Relaxed point defects in TaV2C2 (R-3m)

Each is one defect in a periodic cell, named by the atoms that it adds and removes. Nearby atoms may have rearranged, and its site needn't be the most stable one. Unless it was free, the lattice is the bulk crystal's, which may come from another functional.

Rh in place of one Ta atom (C32RhTa15V32), relaxed in r2SCAN:
80
Lattice="6.0398 -3.4871 -7.0086 0 6.9742 -7.0086 6.0398 3.4871 7.0086" pbc="T T T"
V 6.04 1.785 -11.654
V 4.566 4.338 -11.654
V 7.514 4.338 -11.654
V 6.04 3.487 -9.398
C 6.04 -0.016 -8.37
C 4.529 2.615 -8.38
C 7.551 2.615 -8.38
C 3.006 5.239 -8.37
C 6.04 5.232 -8.38
C 9.074 5.239 -8.37
Ta 4.536 -0.883 -7.009
Ta 3.02 1.744 -7.009
Ta 6.04 1.737 -7.011
Ta 1.504 4.37 -7.009
Ta 4.524 4.362 -7.011
Ta 7.555 4.362 -7.011
C 6.04 -1.715 -5.614
C 4.53 0.868 -5.641
C 7.55 0.868 -5.641
C 3.016 3.489 -5.641
C 6.04 3.487 -5.646
C 9.063 3.489 -5.641
C 1.535 6.088 -5.614
C 4.526 6.105 -5.641
C 7.553 6.105 -5.641
C 10.545 6.088 -5.614
V 3.025 -0.006 -4.614
V 6.04 0.04 -4.585
V 9.055 -0.006 -4.614
V 1.507 2.623 -4.614
V 4.53 2.615 -4.617
V 7.55 2.615 -4.617
V 10.573 2.623 -4.614
V 3.054 5.211 -4.585
V 6.04 5.231 -4.617
V 9.025 5.211 -4.585
V 4.522 7.845 -4.614
V 7.558 7.845 -4.614
V 4.522 -0.871 -2.395
V 7.558 -0.871 -2.395
V 6.04 1.744 -2.392
V 3.054 1.763 -2.424
V 9.025 1.763 -2.424
V 1.507 4.351 -2.395
V 4.53 4.359 -2.392
V 7.55 4.359 -2.392
V 10.573 4.351 -2.395
V 6.04 6.935 -2.424
V 3.025 6.98 -2.395
V 9.055 6.98 -2.395
C 1.535 0.886 -1.395
C 4.526 0.87 -1.368
C 7.553 0.87 -1.368
C 10.545 0.886 -1.395
C 3.016 3.485 -1.368
C 6.04 3.487 -1.362
C 9.063 3.485 -1.368
C 4.53 6.107 -1.368
C 7.55 6.107 -1.368
C 6.04 8.689 -1.395
Rh 0 0 0
Ta 3.007 0 0
Ta 6.04 0 0
Ta 9.073 0 0
Ta 1.504 2.604 0
Ta 4.524 2.612 0.002
Ta 7.555 2.612 0.002
Ta 3.02 5.231 0
Ta 6.04 5.237 0.002
Ta 4.536 7.857 0
C 3.006 1.736 1.362
C 6.04 1.742 1.371
C 9.074 1.736 1.362
C 4.529 4.36 1.371
C 7.551 4.36 1.371
C 6.04 6.99 1.362
V 6.04 3.487 2.389
V 4.566 2.636 4.646
V 7.514 2.636 4.646
V 6.04 5.189 4.646

Rh in place of one V atom (C32RhTa16V31), relaxed in r2SCAN:
80
Lattice="6.0398 -3.4871 -7.0086 0 6.9742 -7.0086 6.0398 3.4871 7.0086" pbc="T T T"
V 6.043 1.744 -11.645
V 4.532 4.361 -11.645
V 7.554 4.362 -11.645
Rh 6.043 3.489 -9.451
C 6.043 0.013 -8.384
C 4.479 2.586 -8.363
C 7.607 2.586 -8.363
C 3.033 5.227 -8.384
C 9.053 5.227 -8.384
C 6.043 5.294 -8.363
Ta 4.536 -0.867 -7.009
Ta 7.55 -0.867 -7.009
Ta 6.043 1.748 -7.016
Ta 1.517 4.361 -7.009
Ta 4.535 4.359 -7.016
Ta 7.551 4.359 -7.016
Ta 10.568 4.361 -7.009
Ta 3.025 6.972 -7.009
Ta 9.061 6.972 -7.009
C 6.043 3.489 -5.659
C 6.043 -1.735 -5.642
C 4.536 0.878 -5.644
C 7.549 0.878 -5.644
C 3.029 3.489 -5.644
C 9.057 3.489 -5.644
C 1.519 6.101 -5.642
C 4.536 6.099 -5.644
C 7.55 6.099 -5.644
C 10.567 6.101 -5.642
V 3.019 0.005 -4.605
V 6.043 0.007 -4.603
V 9.067 0.005 -4.605
V 1.514 2.612 -4.605
V 4.538 2.62 -4.618
V 7.548 2.62 -4.618
V 10.572 2.612 -4.605
V 3.027 5.23 -4.603
V 6.043 5.227 -4.618
V 9.059 5.23 -4.603
V 4.537 7.85 -4.605
V 7.549 7.85 -4.605
V 4.55 -0.869 -2.391
V 7.536 -0.869 -2.392
V 3.027 1.747 -2.387
V 9.059 1.748 -2.387
V 6.043 1.751 -2.398
V 1.523 4.374 -2.391
V 4.538 4.358 -2.398
V 7.548 4.358 -2.398
V 10.563 4.374 -2.392
V 3.016 6.961 -2.392
V 6.043 6.971 -2.387
V 9.07 6.961 -2.391
C 1.515 0.875 -1.368
C 4.534 0.878 -1.366
C 7.552 0.878 -1.366
C 10.571 0.875 -1.368
C 3.027 3.487 -1.366
C 6.043 3.489 -1.365
C 9.059 3.487 -1.366
C 4.536 6.101 -1.366
C 7.549 6.101 -1.366
C 6.043 8.717 -1.368
Ta 0.003 0.002 -0.007
Ta 6.043 0.024 0.026
Ta 4.533 2.617 0.005
Ta 7.552 2.617 0.005
Ta 3.042 5.221 0.026
Ta 6.043 5.232 0.005
Ta 9.043 5.221 0.026
C 3.018 1.742 1.376
C 6.043 1.742 1.374
C 9.068 1.742 1.376
C 4.53 4.362 1.374
C 7.556 4.362 1.374
C 6.043 6.982 1.376
V 6.043 3.489 2.394
V 4.531 2.616 4.615
V 7.555 2.616 4.615
V 6.043 5.235 4.615

Rh in place of one C atom (C31RhTa16V32), relaxed in r2SCAN:
80
Lattice="6.0398 -3.4871 -7.0086 0 6.9742 -7.0086 6.0398 3.4871 7.0086" pbc="T T T"
V 6.04 1.745 -11.635
V 4.531 4.358 -11.635
V 7.549 4.358 -11.635
V 6.04 3.487 -9.379
C 6.04 0.022 -8.373
C 4.526 2.613 -8.372
C 7.553 2.613 -8.372
C 3.039 5.22 -8.373
C 6.04 5.235 -8.372
C 9.041 5.22 -8.373
Ta 6.04 1.731 -7.036
Ta 4.519 4.365 -7.036
Ta 7.561 4.365 -7.036
C 4.509 0.833 -5.677
C 7.571 0.833 -5.677
C 2.976 3.488 -5.677
C 9.104 3.488 -5.677
C 4.507 6.14 -5.677
C 7.573 6.14 -5.677
C 6.04 -1.736 -5.646
C 1.516 6.099 -5.646
C 10.564 6.099 -5.646
V 2.958 -0.046 -4.625
V 6.04 0.02 -4.641
V 9.122 -0.046 -4.625
V 1.439 2.584 -4.625
V 10.64 2.584 -4.625
Rh 6.04 3.487 -4.619
V 3.037 5.221 -4.641
V 9.043 5.221 -4.641
V 4.521 7.923 -4.625
V 7.558 7.923 -4.625
V 4.109 2.373 -4.52
V 7.97 2.373 -4.52
V 6.04 5.716 -4.52
V 4.533 -0.876 -2.414
V 7.546 -0.876 -2.414
V 2.977 1.719 -2.393
V 6.04 1.745 -2.407
V 9.103 1.719 -2.393
V 1.508 4.364 -2.414
V 4.531 4.358 -2.407
V 7.549 4.358 -2.407
V 10.572 4.364 -2.414
V 3.015 6.973 -2.414
V 6.04 7.024 -2.393
V 9.065 6.973 -2.414
C 1.489 0.859 -1.375
C 4.525 0.869 -1.392
C 7.555 0.869 -1.392
C 10.591 0.859 -1.375
C 3.015 3.484 -1.392
C 6.04 3.487 -1.378
C 9.065 3.484 -1.392
C 4.53 6.108 -1.392
C 7.55 6.108 -1.392
C 6.04 8.742 -1.375
Ta 3.017 0.004 -0.005
Ta 6.04 0.006 -0.033
Ta 9.063 0.004 -0.005
Ta 1.512 2.61 -0.005
Ta 4.532 2.616 -0.035
Ta 7.548 2.616 -0.035
Ta 10.567 2.61 -0.005
Ta 3.025 5.228 -0.033
Ta 6.04 5.228 -0.035
Ta 9.054 5.228 -0.033
Ta 4.535 7.847 -0.005
Ta 7.544 7.847 -0.005
C 3.007 1.736 1.331
C 9.073 1.736 1.331
C 6.04 1.766 1.336
C 4.549 4.348 1.336
C 7.53 4.348 1.336
C 6.04 6.989 1.331
V 6.04 3.487 2.39
V 4.522 2.611 4.593
V 7.557 2.611 4.593
V 6.04 5.239 4.593
Ta 6.04 3.487 6.993
